Relaxed structures from a DFT study of gaseous SiF2(OMe); name: difluoro(methoxo)silicon

They can include metastable forms and fragments. An ion may have rearranged or come apart. Learned potentials proposed many of the starting structures.

The neutral form of SiF2(OMe) (1 C, 2 F, 3 H, 1 O and 1 Si atoms, doublet), relaxed in ωB97X-D3(BJ):
8
pbc="F F F"
Si 0.718 -0.802 -1.09
F 2.286 -0.996 -1.285
F 0.228 0.284 -2.16
C -0.706 0.326 0.922
O 0.504 -0.232 0.415
H -1.12 1.061 0.227
H -1.443 -0.459 1.106
H -0.467 0.818 1.865

The cation of SiF2(OMe) (1 C, 2 F, 3 H, 1 O and 1 Si atoms, charge +1, singlet), relaxed in ωB97X-D3(BJ):
8
pbc="F F F"
Si 0.97 -0.402 -1.098
F 2.195 -1.298 -1.305
F 0.501 0.377 -2.336
C -0.814 0.314 0.991
O 0.301 -0.332 0.277
H -1.408 0.889 0.284
H -1.386 -0.494 1.438
H -0.359 0.947 1.748

The anion of SiF2(OMe) (1 C, 2 F, 3 H, 1 O and 1 Si atoms, charge -1, singlet), relaxed in ωB97X-D3(BJ):
8
pbc="F F F"
Si -0.919 -0.486 -1.432
F -1.599 -1.376 -0.165
F -1.605 0.988 -0.966
C 0.825 0.19 0.557
O 0.646 -0.255 -0.762
H 1.9 0.25 0.773
H 0.386 1.184 0.714
H 0.366 -0.495 1.283
